Relaxed structures: P63/mcm Hf5Si3(10-10) on P63/mmc Ta4AlC3(0001)

2 cells of Hf5Si3(10-10) on 10 of Ta4AlC3(0001), with [0001] along [1-100]; the film is strained by −0.6% and −1.0% in the plane and +0.5% along its normal. The learned potential PET-MAD placed the film on the substrate, for up to three pairs of terminations. DFT then relaxed up to 6 Å on each side of the interface, with the rest of the substrate held and the rest of the film rigid, and the same atoms of each slab alone.

The interface (10 Al, 30 C, 40 Hf, 24 Si and 40 Ta atoms), relaxed in r2SCAN+rVV10:
144
Lattice="0 5.4013 0 -15.5923 0 0 0 0 38.4" pbc="T T F"
Al -14.033 0.896 7.213
Al -10.914 0.896 7.213
Al -7.796 0.896 7.213
Al -4.677 0.896 7.213
Al -1.559 0.896 7.213
Al -12.473 3.596 7.213
Al -9.355 3.596 7.213
Al -6.237 3.596 7.213
Al -3.118 3.596 7.213
Al 0 3.596 7.213
Ta -12.478 0.004 9.406
Ta -9.359 0.004 9.406
Ta -6.241 0.004 9.406
Ta -3.122 0.004 9.406
Ta -0.004 0.004 9.406
Ta -14.037 2.704 9.406
Ta -10.918 2.704 9.406
Ta -7.8 2.704 9.406
Ta -4.681 2.704 9.406
Ta -1.563 2.704 9.406
C -12.476 1.801 10.6
C -9.357 1.801 10.6
C -6.239 1.801 10.6
C -3.12 1.801 10.6
C -0.002 1.801 10.6
C -14.035 4.502 10.6
C -10.917 4.502 10.6
C -7.798 4.502 10.6
C -4.68 4.502 10.6
C -1.561 4.502 10.6
Ta -14.034 0.899 11.886
Ta -10.916 0.899 11.886
Ta -7.797 0.899 11.886
Ta -4.679 0.899 11.886
Ta -1.56 0.899 11.886
Ta -12.475 3.6 11.886
Ta -9.357 3.6 11.886
Ta -6.238 3.6 11.886
Ta -3.12 3.6 11.886
Ta -0.001 3.6 11.886
C -3.125 0.003 13.208
C 0 0.007 13.21
C -14.035 2.698 13.209
C -10.917 2.692 13.206
C -7.799 2.699 13.206
C -4.681 2.708 13.21
C -1.556 2.703 13.208
C -12.475 5.399 13.206
C -9.356 5.393 13.206
C -6.239 5.399 13.209
Ta -15.589 1.807 14.547
Ta -12.477 1.794 14.541
Ta -7.796 4.495 14.541
Ta -4.684 4.508 14.547
Ta -9.365 1.786 14.55
Ta -6.243 1.79 14.557
Ta -3.108 1.816 14.551
Ta -14.031 4.491 14.557
Ta -10.908 4.486 14.55
Ta -1.573 4.517 14.551
C -14.031 0.9 15.842
C -10.9 0.86 15.818
C -7.768 0.899 15.817
C -4.701 0.924 15.794
C -1.578 0.903 15.832
C -15.573 3.625 15.794
C -12.505 3.6 15.817
C -9.373 3.561 15.818
C -6.242 3.6 15.842
C -3.103 3.604 15.832
Ta -3.208 0.014 17.002
Ta -0.019 0.011 17.018
Ta -11.003 2.647 16.986
Ta -7.817 2.691 17.015
Ta -4.662 2.712 17.018
Ta -1.474 2.715 17.002
Ta -9.271 5.348 16.987
Ta -12.456 5.391 17.015
Ta -6.234 0.006 17.081
Ta -14.039 2.707 17.081
Si -4.671 1.141 19.129
Si -12.476 1.591 19.105
Si -0.009 3.841 19.129
Si -7.796 4.292 19.105
Hf -10.289 0.1 19.601
Hf -2.48 2.602 19.625
Hf -9.984 2.801 19.601
Hf -2.201 5.303 19.625
Hf -15.071 1.279 19.865
Hf -7.262 1.445 19.851
Hf -5.202 3.98 19.865
Hf -13.011 4.145 19.852
Hf -4.353 1.297 21.789
Si -1.442 1.311 21.794
Hf -12.156 1.397 21.778
Si -9.238 1.386 21.78
Si -3.238 4.011 21.794
Hf -0.327 3.998 21.789
Si -11.035 4.085 21.78
Hf -8.116 4.098 21.778
Hf -15.012 1.342 23.523
Hf -7.218 1.348 23.519
Hf -13.055 4.048 23.52
Hf -5.26 4.042 23.523
Hf -10.135 0.013 24.031
Hf -10.137 2.713 24.032
Hf -2.34 2.681 24.04
Hf -2.341 5.381 24.038
Si -12.511 1.345 24.453
Si -4.715 1.345 24.453
Si -15.557 4.05 24.453
Si -7.761 4.05 24.453
Si -8.614 1.343 25.944
Si -0.817 1.343 25.944
Si -11.659 4.048 25.945
Si -3.863 4.048 25.945
Hf -14.034 2.695 26.34
Hf -6.238 2.695 26.34
Hf -14.035 5.396 26.342
Hf -6.239 5.396 26.342
Hf -11.122 1.345 26.882
Hf -3.326 1.345 26.882
Hf -9.151 4.044 26.881
Hf -1.355 4.044 26.881
Si -13.169 1.346 28.627
Hf -8.208 1.343 28.575
Si -5.373 1.346 28.627
Hf -0.412 1.343 28.575
Si -14.901 4.044 28.628
Hf -12.067 4.046 28.576
Si -7.105 4.044 28.628
Hf -4.271 4.046 28.576
Hf -11.145 1.347 30.419
Hf -3.349 1.347 30.419
Hf -9.129 4.047 30.424
Hf -1.333 4.047 30.424
Hf -14.033 2.694 30.89
Hf -6.237 2.694 30.89
Hf -14.037 5.396 30.89
Hf -6.24 5.396 30.89
Si -8.6 1.347 31.256
Si -0.804 1.347 31.256
Si -11.672 4.048 31.255
Si -3.876 4.048 31.255

The strained slab of P63/mcm Hf5Si3(10-10) alone (40 Hf and 24 Si atoms), relaxed in r2SCAN+rVV10:
64
Lattice="0 5.4013 0 -15.5923 0 0 0 0 25.6" pbc="T T F"
Si -12.497 1.34 6.711
Si -4.7 1.34 6.711
Si -15.571 4.041 6.71
Si -7.774 4.041 6.71
Hf -10.136 2.69 7.139
Hf -2.34 2.691 7.139
Hf -10.136 5.391 7.139
Hf -2.34 5.391 7.139
Hf -15.021 1.34 7.604
Hf -7.224 1.34 7.605
Hf -13.046 4.04 7.604
Hf -5.251 4.04 7.606
Hf -12.083 1.34 9.4
Si -9.26 1.341 9.371
Hf -4.289 1.34 9.4
Si -1.464 1.341 9.371
Si -11.01 4.04 9.371
Hf -8.185 4.041 9.399
Si -3.214 4.041 9.371
Hf -0.388 4.042 9.4
Hf -15.012 1.341 11.109
Hf -7.215 1.341 11.108
Hf -13.055 4.04 11.109
Hf -5.259 4.04 11.108
Hf -10.135 2.691 11.643
Hf -2.339 2.691 11.643
Hf -10.136 5.391 11.641
Hf -2.339 5.391 11.642
Si -12.51 1.339 12.055
Si -4.714 1.339 12.055
Si -15.556 4.044 12.056
Si -7.76 4.044 12.056
Si -8.612 1.338 13.546
Si -0.816 1.338 13.546
Si -11.658 4.043 13.547
Si -3.862 4.043 13.547
Hf -14.033 2.689 13.942
Hf -6.237 2.689 13.942
Hf -14.034 5.39 13.944
Hf -6.237 5.39 13.944
Hf -11.121 1.34 14.484
Hf -3.325 1.34 14.484
Hf -9.149 4.039 14.483
Hf -1.353 4.039 14.483
Si -13.168 1.341 16.229
Hf -8.207 1.338 16.177
Si -5.372 1.341 16.229
Hf -0.411 1.338 16.177
Si -14.899 4.039 16.23
Hf -12.066 4.041 16.178
Si -7.103 4.039 16.23
Hf -4.27 4.041 16.178
Hf -11.143 1.342 18.021
Hf -3.347 1.342 18.021
Hf -9.127 4.041 18.026
Hf -1.331 4.041 18.026
Hf -14.032 2.689 18.493
Hf -6.236 2.689 18.493
Hf -14.035 5.39 18.492
Hf -6.239 5.39 18.492
Si -8.599 1.341 18.858
Si -0.803 1.341 18.858
Si -11.671 4.043 18.857
Si -3.875 4.043 18.857

The interface (10 Al, 30 C, 40 Hf, 24 Si and 40 Ta atoms), relaxed in r2SCAN+rVV10:
144
Lattice="0 5.4013 0 -15.5923 0 0 0 0 38.4" pbc="T T F"
Al -14.033 0.896 7.25
Al -10.914 0.896 7.25
Al -7.796 0.896 7.25
Al -4.677 0.896 7.25
Al -1.559 0.896 7.25
Al -12.473 3.596 7.25
Al -9.355 3.596 7.25
Al -6.237 3.596 7.25
Al -3.118 3.596 7.25
Al 0 3.596 7.25
Ta -12.478 0.004 9.443
Ta -9.359 0.004 9.443
Ta -6.241 0.004 9.443
Ta -3.122 0.004 9.443
Ta -0.004 0.004 9.443
Ta -14.037 2.704 9.443
Ta -10.918 2.704 9.443
Ta -7.8 2.704 9.443
Ta -4.681 2.704 9.443
Ta -1.563 2.704 9.443
C -12.476 1.801 10.636
C -9.357 1.801 10.636
C -6.239 1.801 10.636
C -3.12 1.801 10.636
C -0.002 1.801 10.636
C -14.035 4.502 10.636
C -10.917 4.502 10.636
C -7.798 4.502 10.636
C -4.68 4.502 10.636
C -1.561 4.502 10.636
Ta -14.034 0.899 11.923
Ta -10.916 0.899 11.923
Ta -7.797 0.899 11.923
Ta -4.679 0.899 11.923
Ta -1.56 0.899 11.923
Ta -12.475 3.6 11.923
Ta -9.357 3.6 11.923
Ta -6.238 3.6 11.923
Ta -3.12 3.6 11.923
Ta -0.001 3.6 11.923
C -9.368 0.011 13.235
C -6.232 0.015 13.231
C -3.109 -0.001 13.245
C -10.928 2.7 13.245
C -7.804 2.716 13.231
C -4.669 2.711 13.235
C -14.039 2.687 13.253
C -1.55 2.692 13.251
C -15.59 5.387 13.253
C -12.486 5.393 13.251
Ta -9.35 1.821 14.55
Ta -4.687 4.522 14.55
Ta -12.487 1.772 14.612
Ta -6.244 1.83 14.568
Ta -3.101 1.807 14.591
Ta -0.011 1.78 14.613
Ta -14.025 4.481 14.612
Ta -10.936 4.508 14.591
Ta -7.793 4.531 14.568
Ta -1.55 4.473 14.612
C -7.752 0.942 15.832
C -4.697 0.957 15.818
C -6.285 3.642 15.832
C -9.339 3.658 15.819
C -14.022 0.83 15.904
C -10.945 0.882 15.87
C -1.571 0.892 15.887
C -0.015 3.53 15.904
C -12.466 3.593 15.887
C -3.092 3.582 15.87
Ta -6.204 0.025 17.04
Ta -3.188 0.012 16.994
Ta -9.318 0.093 16.989
Ta -10.849 2.713 16.994
Ta -7.833 2.726 17.04
Ta -4.719 2.793 16.989
Ta -14.011 2.614 17.061
Ta -0.026 5.314 17.061
Ta -1.555 2.623 17.228
Ta -12.483 5.324 17.228
Si -9.454 1.889 19.218
Si -4.584 4.588 19.216
Hf -4.092 1.858 19.521
Hf -12.115 2.244 19.461
Hf -9.947 4.561 19.521
Hf -1.924 4.944 19.461
Hf -7.098 0.793 19.801
Hf -14.796 0.965 19.759
Hf -6.94 3.494 19.801
Hf -14.836 3.666 19.76
Si -1.583 2.268 20.146
Si -12.456 4.969 20.145
Si -5.55 2.16 21.757
Si -13.344 2.264 21.794
Si -8.489 4.862 21.758
Si -0.696 4.966 21.794
Hf -10.861 0.904 22.022
Hf -3.18 3.605 22.019
Hf -3.083 0.915 22.155
Hf -10.957 3.615 22.152
Hf -8.046 2.205 22.631
Hf -5.994 4.905 22.632
Hf -0.233 2.272 22.667
Hf -13.806 4.971 22.667
Hf -12.865 2.259 24.393
Si -10.073 2.268 24.393
Hf -5.068 2.259 24.393
Si -2.277 2.268 24.393
Si -11.763 4.958 24.393
Hf -8.971 4.962 24.394
Si -3.967 4.958 24.393
Hf -1.174 4.962 24.394
Hf -8.006 2.261 26.121
Hf -0.21 2.261 26.121
Hf -13.829 4.961 26.12
Hf -6.033 4.961 26.12
Hf -10.918 0.912 26.659
Hf -3.122 0.912 26.659
Hf -10.917 3.612 26.66
Hf -3.121 3.612 26.66
Si -13.287 2.263 27.061
Si -5.49 2.263 27.061
Si -8.549 4.963 27.062
Si -0.753 4.963 27.062
Si -9.396 2.261 28.535
Si -1.6 2.261 28.535
Si -12.44 4.961 28.535
Si -4.644 4.961 28.535
Hf -14.816 0.91 28.933
Hf -7.02 0.91 28.933
Hf -14.817 3.611 28.933
Hf -7.021 3.611 28.933
Hf -11.897 2.261 29.537
Hf -4.101 2.261 29.537
Hf -9.94 4.961 29.537
Hf -2.144 4.961 29.537
Hf -8.905 2.261 31.114
Hf -1.109 2.261 31.114
Hf -12.933 4.965 31.111
Hf -5.137 4.965 31.111
Si -13.962 2.261 31.203
Si -6.166 2.261 31.203
Si -7.876 4.96 31.203
Si -0.08 4.96 31.203

The strained slab of P63/mcm Hf5Si3(10-10) alone (40 Hf and 24 Si atoms), relaxed in r2SCAN+rVV10:
64
Lattice="0 5.4013 0 -15.5923 0 0 0 0 25.6" pbc="T T F"
Hf -12.021 2.272 6.924
Hf -4.225 2.272 6.924
Hf -9.817 4.971 6.924
Hf -2.021 4.971 6.924
Hf -14.818 0.92 7.371
Hf -7.022 0.92 7.371
Hf -14.817 3.621 7.373
Hf -7.021 3.621 7.373
Si -9.421 2.27 7.549
Si -1.625 2.27 7.549
Si -12.418 4.972 7.55
Si -4.622 4.972 7.55
Si -13.316 2.269 9.266
Si -5.519 2.269 9.266
Si -8.524 4.971 9.266
Si -0.728 4.971 9.266
Hf -10.92 0.92 9.573
Hf -3.123 0.92 9.573
Hf -10.92 3.621 9.571
Hf -3.124 3.621 9.571
Hf -8.034 2.271 10.142
Hf -0.238 2.271 10.142
Hf -13.805 4.971 10.142
Hf -6.009 4.971 10.142
Hf -12.866 2.268 11.88
Si -10.075 2.277 11.88
Hf -5.07 2.268 11.88
Si -2.278 2.277 11.88
Si -11.765 4.967 11.88
Hf -8.972 4.971 11.881
Si -3.969 4.967 11.88
Hf -1.176 4.971 11.881
Hf -8.008 2.27 13.608
Hf -0.211 2.27 13.608
Hf -13.83 4.97 13.607
Hf -6.034 4.97 13.607
Hf -10.919 0.921 14.146
Hf -3.123 0.921 14.146
Hf -10.919 3.621 14.147
Hf -3.123 3.621 14.147
Si -13.288 2.271 14.549
Si -5.492 2.271 14.549
Si -8.55 4.972 14.549
Si -0.754 4.972 14.549
Si -9.398 2.27 16.022
Si -1.601 2.27 16.022
Si -12.442 4.97 16.022
Si -4.645 4.97 16.022
Hf -14.818 0.919 16.421
Hf -7.022 0.919 16.421
Hf -14.818 3.62 16.42
Hf -7.022 3.62 16.42
Hf -11.898 2.27 17.024
Hf -4.102 2.27 17.024
Hf -9.942 4.97 17.024
Hf -2.146 4.97 17.024
Hf -8.906 2.27 18.601
Hf -1.11 2.27 18.601
Hf -12.935 4.974 18.598
Hf -5.138 4.974 18.598
Si -13.964 2.27 18.69
Si -6.168 2.27 18.69
Si -7.877 4.969 18.69
Si -0.081 4.969 18.69

The interface (10 Al, 30 C, 40 Hf, 24 Si and 40 Ta atoms), relaxed in r2SCAN+rVV10:
144
Lattice="0 5.4013 0 -15.5923 0 0 0 0 38.4" pbc="T T F"
Al -14.033 0.896 7.311
Al -10.914 0.896 7.311
Al -7.796 0.896 7.311
Al -4.677 0.896 7.311
Al -1.559 0.896 7.311
Al -12.473 3.596 7.311
Al -9.355 3.596 7.311
Al -6.237 3.596 7.311
Al -3.118 3.596 7.311
Al 0 3.596 7.311
Ta -12.478 0.004 9.504
Ta -9.359 0.004 9.504
Ta -6.241 0.004 9.504
Ta -3.122 0.004 9.504
Ta -0.004 0.004 9.504
Ta -14.037 2.704 9.504
Ta -10.918 2.704 9.504
Ta -7.8 2.704 9.504
Ta -4.681 2.704 9.504
Ta -1.563 2.704 9.504
C -12.476 1.801 10.697
C -9.357 1.801 10.697
C -6.239 1.801 10.697
C -3.12 1.801 10.697
C -0.002 1.801 10.697
C -14.035 4.502 10.697
C -10.917 4.502 10.697
C -7.798 4.502 10.697
C -4.68 4.502 10.697
C -1.561 4.502 10.697
Ta -14.034 0.899 11.984
Ta -10.916 0.899 11.984
Ta -7.797 0.899 11.984
Ta -4.679 0.899 11.984
Ta -1.56 0.899 11.984
Ta -12.475 3.6 11.984
Ta -9.357 3.6 11.984
Ta -6.238 3.6 11.984
Ta -3.12 3.6 11.984
Ta -0.001 3.6 11.984
C -12.473 0.008 13.307
C -3.124 0.007 13.31
C 0 0.004 13.305
C -14.031 2.707 13.31
C -10.914 2.692 13.308
C -7.802 2.688 13.303
C -4.682 2.709 13.307
C -1.563 2.705 13.305
C -9.352 5.389 13.303
C -6.241 5.393 13.308
Ta -9.372 1.765 14.633
Ta -3.14 1.807 14.648
Ta 0.001 1.812 14.64
Ta -14.015 4.508 14.648
Ta -7.783 4.466 14.633
Ta -1.564 4.513 14.64
Ta -12.474 1.804 14.656
Ta -6.228 1.795 14.665
Ta -10.927 4.496 14.665
Ta -4.681 4.505 14.656
C -14.033 0.919 15.914
C -10.929 0.863 15.939
C -7.777 0.867 15.906
C -4.694 0.926 15.949
C -1.568 0.915 15.881
C -15.587 3.616 15.881
C -12.461 3.626 15.949
C -9.378 3.567 15.906
C -6.226 3.564 15.938
C -3.122 3.619 15.914
Ta -0.032 0.021 17.103
Ta -3.115 0.053 17.101
Ta -10.92 2.657 17.112
Ta -7.832 2.682 17.108
Ta -1.532 2.722 17.102
Ta -14.04 2.754 17.101
Ta -9.323 5.383 17.108
Ta -6.235 5.357 17.112
Ta -12.476 0.009 17.165
Ta -4.679 2.71 17.165
Si -9.438 1.607 19.25
Si -7.716 4.308 19.25
Si -1.672 1.153 19.268
Si -15.482 3.854 19.268
Hf -14.384 1.182 19.499
Hf -6.569 1.575 19.494
Hf -2.769 3.883 19.498
Hf -10.585 4.275 19.494
Hf -3.707 1.318 21.069
Hf -11.496 1.444 21.06
Hf -13.446 4.019 21.068
Hf -5.657 4.144 21.059
Hf -8.591 0.122 21.589
Hf -0.796 2.642 21.597
Hf -8.562 2.823 21.588
Hf -0.765 5.343 21.597
Si -13.992 1.354 22.096
Si -6.2 1.41 22.096
Si -10.953 4.109 22.095
Si -3.162 4.053 22.095
Si -10.097 1.406 23.517
Si -2.304 1.356 23.519
Si -14.849 4.056 23.519
Si -7.055 4.106 23.516
Hf -12.472 0.031 23.944
Hf -4.679 0.031 23.939
Hf -12.473 2.732 23.942
Hf -4.68 2.732 23.947
Hf -15.386 1.38 24.478
Hf -7.59 1.38 24.478
Hf -9.563 4.081 24.475
Hf -1.767 4.081 24.475
Si -13.319 1.377 26.205
Hf -10.527 1.381 26.206
Si -5.523 1.377 26.205
Hf -2.731 1.381 26.206
Hf -14.421 4.079 26.205
Si -11.629 4.088 26.205
Hf -6.625 4.079 26.205
Si -3.833 4.088 26.205
Hf -15.377 1.382 27.918
Hf -7.58 1.382 27.918
Hf -9.575 4.081 27.92
Hf -1.779 4.081 27.92
Hf -12.475 0.031 28.505
Hf -4.679 0.031 28.505
Hf -12.476 2.732 28.505
Hf -4.68 2.732 28.505
Si -10.076 1.383 28.821
Si -2.28 1.383 28.821
Si -14.875 4.086 28.82
Si -7.079 4.086 28.82
Si -13.984 1.383 30.469
Si -6.188 1.383 30.469
Si -10.963 4.082 30.469
Si -3.167 4.082 30.469
Hf -8.575 0.031 30.725
Hf -0.779 0.031 30.725
Hf -8.576 2.731 30.723
Hf -0.78 2.731 30.723
Hf -11.391 1.382 31.176
Hf -3.595 1.382 31.176
Hf -13.557 4.085 31.173
Hf -5.761 4.085 31.173

The strained slab of P63/mcm Hf5Si3(10-10) alone (40 Hf and 24 Si atoms), relaxed in r2SCAN+rVV10:
64
Lattice="0 5.4013 0 -15.5923 0 0 0 0 25.6" pbc="T T F"
Si -9.402 1.379 6.888
Si -1.606 1.379 6.888
Si -15.544 4.081 6.887
Si -7.748 4.081 6.887
Hf -14.46 1.38 6.982
Hf -6.664 1.38 6.982
Hf -10.487 4.08 6.982
Hf -2.691 4.08 6.982
Hf -11.487 1.379 8.574
Hf -3.691 1.379 8.574
Hf -13.46 4.08 8.573
Hf -5.663 4.08 8.573
Hf -8.575 0.029 9.166
Hf -0.779 0.029 9.166
Hf -8.575 2.73 9.165
Hf -0.779 2.73 9.165
Si -13.987 1.38 9.563
Si -6.191 1.38 9.563
Si -10.96 4.08 9.563
Si -3.164 4.08 9.563
Si -10.099 1.38 11.05
Si -2.303 1.38 11.05
Si -14.847 4.08 11.049
Si -7.051 4.08 11.049
Hf -12.473 0.03 11.442
Hf -4.677 0.03 11.442
Hf -12.473 2.73 11.445
Hf -4.677 2.73 11.445
Hf -15.385 1.379 11.993
Hf -7.588 1.379 11.993
Hf -9.562 4.08 11.99
Hf -1.766 4.08 11.99
Si -13.318 1.377 13.72
Hf -10.526 1.381 13.72
Si -5.522 1.377 13.72
Hf -2.729 1.381 13.72
Hf -14.419 4.079 13.72
Si -11.628 4.088 13.72
Hf -6.623 4.079 13.72
Si -3.832 4.088 13.72
Hf -15.376 1.381 15.432
Hf -7.579 1.381 15.432
Hf -9.574 4.08 15.434
Hf -1.778 4.08 15.434
Hf -12.474 0.03 16.019
Hf -4.678 0.03 16.019
Hf -12.475 2.731 16.02
Hf -4.679 2.731 16.02
Si -10.075 1.382 16.336
Si -2.278 1.382 16.336
Si -14.874 4.085 16.335
Si -7.077 4.085 16.335
Si -13.983 1.382 17.984
Si -6.186 1.382 17.984
Si -10.962 4.082 17.984
Si -3.166 4.082 17.984
Hf -8.574 0.03 18.24
Hf -0.778 0.03 18.24
Hf -8.575 2.73 18.238
Hf -0.779 2.73 18.238
Hf -11.39 1.381 18.69
Hf -3.594 1.381 18.69
Hf -13.556 4.085 18.688
Hf -5.76 4.085 18.688
